Relaxed surfaces of YNaCs2Br6 (R-3m)

Miller indices refer to the conventional cell with roughly a = 8.0 Å, c = 40.8 Å. A slab's termination, or an adsorbate's site, needn't be the most stable one. Unless it was free, the lattice is the bulk crystal's, which may come from another functional.

A (01-12) slab (24 Br, 8 Cs, 4 Na and 4 Y atoms), relaxed in r2SCAN with the first 14 atoms held:
40
Lattice="7.955 0 0 0 14.247 0 0 0 28.3653" pbc="T T F"
Na 0 8.253 12.063
Br 0 2.621 12.541
Br 1.964 6.088 12.523
Br 5.991 6.088 12.523
Cs 3.978 2.617 12.57
Br 3.978 12.827 13.576
Cs 0 12.925 13.654
Cs 3.978 8.907 14.711
Br 0 9.004 14.789
Br 2.014 1.497 15.842
Br 5.941 1.497 15.842
Cs 0 4.967 15.796
Br 3.978 4.963 15.825
Na 3.978 13.578 16.302
Br 3.978 10.837 8.343
Cs 0 11.005 8.71
Br 0 7.269 9.316
Br 1.979 3.721 9.365
Br 5.976 3.721 9.365
Cs 3.978 7.168 9.648
Na 0 1.58 9.765
Br 1.957 13.797 10.263
Br 5.998 13.797 10.263
Y 0 4.898 10.883
Y 3.978 12.005 10.871
Br 2.049 10.126 11.619
Br 5.906 10.126 11.619
Br 1.929 11.705 16.747
Br 6.026 11.705 16.747
Y 3.978 2.686 17.482
Y 0 9.826 17.495
Br 2.021 8.034 18.102
Br 5.934 8.034 18.102
Na 3.978 6.005 18.6
Cs 0 0.417 18.717
Br 3.978 0.315 19.05
Br 1.999 3.863 19
Br 5.956 3.863 19
Cs 3.978 10.826 19.655
Br 0 10.994 20.023

A (11-20) slab (36 Br, 12 Cs, 6 Na and 6 Y atoms), relaxed in r2SCAN with the first 28 atoms held:
60
Lattice="13.7785 0 0 4.5928 13.4864 0 0 0 28.2629" pbc="T T F"
Br 1.127 1.614 12.106
Br 10.32 5.105 12.118
Br 8.052 8.381 12.118
Br 17.244 11.873 12.106
Br 8.016 1.614 12.179
Br 3.43 5.105 12.168
Br 14.941 8.381 12.168
Br 10.355 11.873 12.179
Y 6.889 0 14.131
Br 4.635 1.614 14.131
Cs 11.482 1.731 14.131
Na 2.296 3.204 14.131
Cs 6.889 5.111 14.131
Br 13.807 5.105 14.131
Y 2.296 6.743 14.131
Br 4.564 8.381 14.131
Cs 11.482 8.375 14.131
Na 16.075 10.283 14.131
Cs 6.889 11.755 14.131
Br 13.736 11.873 14.131
Br 8.016 1.614 16.083
Br 3.43 5.105 16.095
Br 10.32 5.105 16.145
Br 8.052 8.381 16.145
Br 14.941 8.381 16.095
Br 10.355 11.873 16.083
Br 1.127 1.614 16.157
Br 17.244 11.873 16.157
Br 1.184 1.831 8.337
Br 10.401 5.056 8.265
Br 7.971 8.43 8.265
Br 17.188 11.656 8.337
Y 0 0 9.99
Na 9.235 3.236 10.145
Y 9.186 6.743 10.064
Na 9.137 10.25 10.145
Br 6.934 5.035 10.208
Br 11.438 8.451 10.208
Br 11.421 1.478 10.26
Cs 13.497 4.727 10.32
Cs 4.874 8.76 10.32
Br 6.95 12.008 10.26
Cs 4.309 1.856 10.437
Cs 14.062 11.631 10.437
Cs 4.309 1.856 17.826
Cs 14.062 11.631 17.826
Cs 13.497 4.727 17.943
Cs 4.874 8.76 17.943
Br 11.421 1.478 18.003
Br 6.95 12.008 18.003
Na 9.235 3.236 18.118
Br 6.934 5.035 18.055
Br 11.438 8.451 18.055
Na 9.137 10.25 18.118
Y 9.186 6.743 18.199
Y 0 0 18.273
Br 1.184 1.831 19.926
Br 17.188 11.656 19.926
Br 10.401 5.056 19.998
Br 7.971 8.43 19.998

A (10-14) slab (24 Br, 8 Cs, 4 Na and 4 Y atoms), relaxed in r2SCAN with the first 14 atoms held:
40
Lattice="7.955 0 0 0 16.3175 0 0 0 27.8284" pbc="T T F"
Br 0 2.603 12.022
Cs 3.978 2.724 11.991
Br 1.952 15.618 12.907
Br 6.003 15.618 12.907
Na 0 5.233 13.06
Br 0 8.082 13.864
Cs 3.978 8.103 13.884
Cs 0 12.093 13.944
Br 3.978 12.114 13.965
Na 3.978 14.962 14.769
Br 2.025 4.577 14.921
Br 5.93 4.577 14.921
Cs 0 1.155 15.838
Br 3.978 1.276 15.807
Br 0 8.3 8.257
Cs 0 4.05 8.748
Na 0 11.042 9.135
Br 2.008 0.86 9.267
Br 5.948 0.86 9.267
Br 0 13.733 9.922
Cs 3.978 13.707 10.546
Y 0 0.026 10.954
Y 0 8.167 11.031
Br 1.948 6.133 11.059
Br 6.007 6.133 11.059
Br 1.929 10.207 11.108
Br 6.026 10.207 11.108
Br 2.048 9.988 16.721
Br 5.907 9.988 16.721
Y 3.978 12.029 16.797
Br 2.029 14.063 16.769
Br 5.926 14.063 16.769
Y 3.978 3.852 16.874
Cs 0 6.489 17.282
Br 3.978 6.462 17.906
Br 1.97 3.018 18.562
Br 5.985 3.018 18.562
Na 3.978 9.154 18.693
Cs 3.978 16.146 19.08
Br 3.978 11.895 19.572

A (02-21) slab (36 Br, 12 Cs, 6 Na and 6 Y atoms), relaxed in r2SCAN with the first 30 atoms held:
60
Lattice="7.955 0 0 -3.9775 27.0704 0 0 0 29.5452" pbc="T T F"
Y 0 6.329 12.341
Na 0 9.856 12.641
Br 3.978 14.66 13.008
Br 2.025 1.119 13.071
Br 5.93 1.119 13.071
Cs 0 14.773 13.06
Br 1.964 7.865 13.61
Br 5.991 7.865 13.61
Cs 0 21.393 13.624
Br 3.978 21.397 13.653
Y 0 26.486 14.057
Br 0 4.505 14.462
Cs 3.978 4.508 14.491
Br -2.014 18.036 14.505
Br 2.014 18.036 14.505
Br -1.952 24.782 15.043
Br 1.952 24.782 15.043
Cs 3.978 11.128 15.054
Br 0 11.242 15.107
Na 3.978 16.046 15.473
Y 3.978 19.572 15.773
Na 3.978 23.099 16.074
Br 3.978 0.832 16.44
Cs 0 0.946 16.492
Br -1.952 14.362 16.503
Br 1.952 14.362 16.503
Br -2.014 21.108 17.042
Br 2.014 21.108 17.042
Cs 0 7.566 17.056
Br 3.978 7.569 17.085
Br 3.978 11.516 8.387
Cs 0 11.952 8.722
Br -1.908 14.828 9.663
Br 1.908 14.828 9.663
Br 0 8.183 10.245
Cs 3.978 8.503 10.506
Y 3.978 13.322 10.536
Br 1.99 4.782 11.193
Br 5.965 4.782 11.193
Br 2.084 11.529 11.786
Br 5.871 11.529 11.786
Br 0 24.892 11.778
Na 0 2.85 11.951
Cs 3.978 25.048 12.035
Y 0 12.688 17.531
Cs 0 17.667 17.517
Br 3.978 17.683 17.91
Br 1.974 4.118 18.015
Br 5.981 4.118 18.015
Br 1.985 11.024 18.58
Br 5.97 11.024 18.58
Na 3.978 2.25 18.792
Y 3.978 5.766 19.2
Na 3.978 9.319 19.486
Cs 3.978 14.186 19.454
Br 0 14.3 19.819
Br 2.039 7.265 20.463
Br 5.916 7.265 20.463
Cs 0 4.474 21.143
Br 3.978 3.732 21.24
